Relaxed structures from a DFT study of HCl adsorbed on Si-terminated tetragonal MoSi2(112) precovered with 4.8 Si per nm²

They can include metastable forms and reference structures, such as a clean host or a free molecule. Learned potentials proposed many of the starting structures, and made any amorphous part.

A slab (ClHMo24Si66), relaxed in rev-vdW-DF2 with the first 48 atoms held:
92
Lattice="12.8556 0 0 -3.222 9.6417 0 0 0 25" pbc="T T F"
Si 3.178 3.18 6
Si 9.606 3.18 6
Si -0.039 6.394 6
Si 6.389 6.394 6
Si 3.172 9.608 6
Si 9.6 9.608 6
Si 5.609 2.397 6.673
Si 12.036 2.397 6.673
Si 2.392 5.611 6.673
Si 8.82 5.611 6.673
Si -0.825 8.825 6.673
Si 5.603 8.825 6.673
Mo 1.581 1.583 7.321
Mo 8.009 1.583 7.321
Mo 4.793 4.797 7.321
Mo 11.22 4.797 7.321
Mo 1.576 8.011 7.321
Mo 8.004 8.011 7.321
Si 3.982 0.769 7.968
Si 10.41 0.769 7.968
Si 0.765 3.983 7.968
Si 7.193 3.983 7.968
Si 3.977 7.197 7.968
Si 10.404 7.197 7.968
Si 3.196 3.199 8.641
Si 9.624 3.199 8.641
Si -0.02 6.413 8.641
Si 6.407 6.413 8.641
Si 3.191 9.627 8.641
Si 9.619 9.627 8.641
Mo 5.597 2.385 9.289
Mo 12.024 2.385 9.289
Mo 2.38 5.599 9.289
Mo 8.808 5.599 9.289
Mo -0.836 8.813 9.289
Mo 5.591 8.813 9.289
Si 1.57 1.571 9.937
Si 7.997 1.571 9.937
Si 4.781 4.785 9.937
Si 11.209 4.785 9.937
Si 1.564 7.999 9.937
Si 7.992 7.999 9.937
Si 4 0.787 10.609
Si 10.428 0.787 10.609
Si 0.784 4.001 10.609
Si 7.212 4.001 10.609
Si 3.995 7.215 10.609
Si 10.423 7.215 10.609
Mo 3.193 3.175 11.261
Mo 9.618 3.176 11.262
Mo -0.028 6.408 11.329
Mo 6.401 6.407 11.327
Mo 3.176 9.626 11.263
Mo 9.605 9.626 11.257
Si 2.392 5.585 11.928
Si 8.819 5.59 11.925
Si -0.844 8.832 11.905
Si 5.584 8.83 11.908
Si 5.608 2.376 11.962
Si 12.035 2.374 11.96
Si 1.567 1.555 12.536
Si 7.991 1.552 12.537
Si -1.604 4.801 12.562
Si 4.827 4.801 12.559
Si 1.587 8.02 12.646
Si 8.014 8.019 12.646
Mo 3.98 0.802 13.186
Mo 10.407 0.797 13.185
Mo 0.865 3.983 13.228
Mo 7.302 3.987 13.228
Mo 3.985 7.246 13.159
Mo 10.41 7.258 13.16
Si 3.213 3.211 13.762
Si 9.644 3.191 13.763
Si 9.575 9.6 13.833
Si 3.151 9.586 13.852
Si -0.009 6.329 13.967
Si 6.428 6.327 13.964
Si -0.58 8.612 14.448
Si 8.956 5.645 14.506
Si 2.471 5.69 14.509
Si 5.859 8.603 14.456
Si 1.033 1.952 14.94
Si 7.46 1.975 14.936
Si 11.216 4.642 15.102
Si 4.761 4.704 15.086
Si 11.44 2.045 15.213
Si 5.009 2.051 15.195
Si 2.987 0.809 15.886
Si 9.414 0.822 15.874
H 9.407 7.847 15.968
Cl 9.03 8.397 17.108

A slab (ClHMo24Si66), relaxed in rev-vdW-DF2 with the first 48 atoms held:
92
Lattice="12.8556 0 0 -3.222 9.6417 0 0 0 25" pbc="T T F"
Si 3.178 3.18 6
Si 9.606 3.18 6
Si -0.039 6.394 6
Si 6.389 6.394 6
Si 3.172 9.608 6
Si 9.6 9.608 6
Si 5.609 2.397 6.673
Si 12.036 2.397 6.673
Si 2.392 5.611 6.673
Si 8.82 5.611 6.673
Si -0.825 8.825 6.673
Si 5.603 8.825 6.673
Mo 1.581 1.583 7.321
Mo 8.009 1.583 7.321
Mo 4.793 4.797 7.321
Mo 11.22 4.797 7.321
Mo 1.576 8.011 7.321
Mo 8.004 8.011 7.321
Si 3.982 0.769 7.968
Si 10.41 0.769 7.968
Si 0.765 3.983 7.968
Si 7.193 3.983 7.968
Si 3.977 7.197 7.968
Si 10.404 7.197 7.968
Si 3.196 3.199 8.641
Si 9.624 3.199 8.641
Si -0.02 6.413 8.641
Si 6.407 6.413 8.641
Si 3.191 9.627 8.641
Si 9.619 9.627 8.641
Mo 5.597 2.385 9.289
Mo 12.024 2.385 9.289
Mo 2.38 5.599 9.289
Mo 8.808 5.599 9.289
Mo -0.836 8.813 9.289
Mo 5.591 8.813 9.289
Si 1.57 1.571 9.937
Si 7.997 1.571 9.937
Si 4.781 4.785 9.937
Si 11.209 4.785 9.937
Si 1.564 7.999 9.937
Si 7.992 7.999 9.937
Si 4 0.787 10.609
Si 10.428 0.787 10.609
Si 0.784 4.001 10.609
Si 7.212 4.001 10.609
Si 3.995 7.215 10.609
Si 10.423 7.215 10.609
Mo 3.195 3.176 11.266
Mo 9.619 3.175 11.261
Mo -0.028 6.408 11.329
Mo 6.402 6.409 11.326
Mo 3.176 9.625 11.263
Mo 9.604 9.627 11.26
Si 2.392 5.585 11.933
Si 8.821 5.588 11.919
Si -0.845 8.832 11.905
Si 5.582 8.831 11.907
Si 5.608 2.374 11.963
Si 12.034 2.376 11.961
Si 1.563 1.554 12.537
Si 7.99 1.553 12.539
Si -1.603 4.8 12.562
Si 4.832 4.8 12.551
Si 1.588 8.021 12.645
Si 8.015 8.024 12.642
Mo 3.977 0.801 13.189
Mo 10.406 0.801 13.186
Mo 0.865 3.984 13.223
Mo 7.299 3.987 13.217
Mo 3.985 7.244 13.161
Mo 10.41 7.255 13.155
Si 3.206 3.207 13.77
Si 9.639 3.204 13.763
Si 9.574 9.591 13.849
Si 3.152 9.589 13.854
Si -0.012 6.332 13.965
Si 6.432 6.337 13.957
Si 2.453 5.706 14.519
Si 8.926 5.675 14.495
Si -0.591 8.615 14.451
Si 5.852 8.613 14.454
Si 1.033 1.965 14.938
Si 7.464 1.985 14.942
Si 4.736 4.731 15.068
Si 11.189 4.678 15.102
Si 5.015 2.048 15.189
Si 11.437 2.063 15.2
Si 2.988 0.819 15.883
Si 9.414 0.829 15.878
H 6.402 4.653 16.91
Cl 7.476 4.501 17.655

A slab (ClHMo24Si66), relaxed in rev-vdW-DF2 with the first 48 atoms held:
92
Lattice="12.8556 0 0 -3.222 9.6417 0 0 0 25" pbc="T T F"
Si 3.178 3.18 6
Si 9.606 3.18 6
Si -0.039 6.394 6
Si 6.389 6.394 6
Si 3.172 9.608 6
Si 9.6 9.608 6
Si 5.609 2.397 6.673
Si 12.036 2.397 6.673
Si 2.392 5.611 6.673
Si 8.82 5.611 6.673
Si -0.825 8.825 6.673
Si 5.603 8.825 6.673
Mo 1.581 1.583 7.321
Mo 8.009 1.583 7.321
Mo 4.793 4.797 7.321
Mo 11.22 4.797 7.321
Mo 1.576 8.011 7.321
Mo 8.004 8.011 7.321
Si 3.982 0.769 7.968
Si 10.41 0.769 7.968
Si 0.765 3.983 7.968
Si 7.193 3.983 7.968
Si 3.977 7.197 7.968
Si 10.404 7.197 7.968
Si 3.196 3.199 8.641
Si 9.624 3.199 8.641
Si -0.02 6.413 8.641
Si 6.407 6.413 8.641
Si 3.191 9.627 8.641
Si 9.619 9.627 8.641
Mo 5.597 2.385 9.289
Mo 12.024 2.385 9.289
Mo 2.38 5.599 9.289
Mo 8.808 5.599 9.289
Mo -0.836 8.813 9.289
Mo 5.591 8.813 9.289
Si 1.57 1.571 9.937
Si 7.997 1.571 9.937
Si 4.781 4.785 9.937
Si 11.209 4.785 9.937
Si 1.564 7.999 9.937
Si 7.992 7.999 9.937
Si 4 0.787 10.609
Si 10.428 0.787 10.609
Si 0.784 4.001 10.609
Si 7.212 4.001 10.609
Si 3.995 7.215 10.609
Si 10.423 7.215 10.609
Mo 3.192 3.174 11.261
Mo 9.619 3.175 11.261
Mo -0.026 6.408 11.329
Mo 6.403 6.407 11.326
Mo 3.175 9.628 11.261
Mo 9.604 9.627 11.262
Si 2.392 5.586 11.926
Si 8.818 5.586 11.929
Si -0.844 8.832 11.906
Si 5.583 8.831 11.905
Si 5.608 2.375 11.963
Si 12.035 2.375 11.962
Si 1.565 1.554 12.541
Si 7.992 1.552 12.534
Si -1.603 4.802 12.559
Si 4.827 4.802 12.557
Si 1.59 8.021 12.649
Si 8.014 8.02 12.645
Mo 3.986 7.249 13.148
Mo 3.98 0.805 13.195
Mo 10.405 0.8 13.188
Mo 0.867 3.985 13.227
Mo 7.297 3.982 13.227
Mo 10.411 7.251 13.155
Si 3.211 3.217 13.758
Si 9.642 3.211 13.76
Si 3.149 9.579 13.86
Si 9.574 9.588 13.85
Si -0.004 6.334 13.966
Si 6.423 6.328 13.967
Si -0.588 8.615 14.446
Si 5.841 8.609 14.449
Si 2.48 5.697 14.509
Si 8.915 5.685 14.516
Si 1.023 1.971 14.941
Si 7.485 1.951 14.936
Si 4.753 4.706 15.093
Si 11.196 4.689 15.09
Si 5.036 2.088 15.17
Si 11.434 2.056 15.199
Si 2.986 0.84 15.86
Si 9.425 0.802 15.892
H 1.375 9.249 17.107
Cl 2.514 8.579 17.208

A slab (ClHMo24Si66), relaxed in rev-vdW-DF2 with the first 48 atoms held:
92
Lattice="12.8556 0 0 -3.222 9.6417 0 0 0 25" pbc="T T F"
Si 3.178 3.18 6
Si 9.606 3.18 6
Si -0.039 6.394 6
Si 6.389 6.394 6
Si 3.172 9.608 6
Si 9.6 9.608 6
Si 5.609 2.397 6.673
Si 12.036 2.397 6.673
Si 2.392 5.611 6.673
Si 8.82 5.611 6.673
Si -0.825 8.825 6.673
Si 5.603 8.825 6.673
Mo 1.581 1.583 7.321
Mo 8.009 1.583 7.321
Mo 4.793 4.797 7.321
Mo 11.22 4.797 7.321
Mo 1.576 8.011 7.321
Mo 8.004 8.011 7.321
Si 3.982 0.769 7.968
Si 10.41 0.769 7.968
Si 0.765 3.983 7.968
Si 7.193 3.983 7.968
Si 3.977 7.197 7.968
Si 10.404 7.197 7.968
Si 3.196 3.199 8.641
Si 9.624 3.199 8.641
Si -0.02 6.413 8.641
Si 6.407 6.413 8.641
Si 3.191 9.627 8.641
Si 9.619 9.627 8.641
Mo 5.597 2.385 9.289
Mo 12.024 2.385 9.289
Mo 2.38 5.599 9.289
Mo 8.808 5.599 9.289
Mo -0.836 8.813 9.289
Mo 5.591 8.813 9.289
Si 1.57 1.571 9.937
Si 7.997 1.571 9.937
Si 4.781 4.785 9.937
Si 11.209 4.785 9.937
Si 1.564 7.999 9.937
Si 7.992 7.999 9.937
Si 4 0.787 10.609
Si 10.428 0.787 10.609
Si 0.784 4.001 10.609
Si 7.212 4.001 10.609
Si 3.995 7.215 10.609
Si 10.423 7.215 10.609
Mo 3.194 3.175 11.261
Mo 9.616 3.176 11.258
Mo -0.029 6.41 11.322
Mo 6.406 6.406 11.322
Mo 3.176 9.627 11.264
Mo 9.605 9.625 11.259
Si 2.388 5.585 11.949
Si 8.819 5.589 11.921
Si -0.841 8.835 11.906
Si 5.585 8.83 11.906
Si 5.608 2.375 11.961
Si 12.036 2.375 11.958
Si 1.564 1.553 12.543
Si 7.992 1.552 12.544
Si -1.605 4.803 12.556
Si 4.825 4.806 12.552
Si 8.017 8.019 12.65
Si 1.59 8.017 12.651
Mo 3.98 0.806 13.187
Mo 10.411 0.8 13.183
Mo 0.85 3.985 13.22
Mo 7.299 3.991 13.242
Mo 3.99 7.243 13.153
Mo 10.416 7.253 13.157
Si 3.205 3.226 13.765
Si 9.648 3.2 13.756
Si 9.582 9.593 13.844
Si 3.151 9.581 13.854
Si 0.008 6.333 13.952
Si 6.427 6.335 13.955
Si 5.855 8.609 14.45
Si 8.957 5.658 14.495
Si -0.58 8.615 14.456
Si 2.481 5.713 14.581
Si 1.052 1.968 14.95
Si 7.474 1.958 14.948
Si 11.246 4.627 15.089
Si 4.815 4.67 15.066
Si 5.028 2.049 15.191
Si 11.462 2.048 15.189
Si 2.999 0.819 15.887
Si 9.437 0.811 15.883
H 1.911 4.853 16.653
Cl 1.395 4.193 17.691
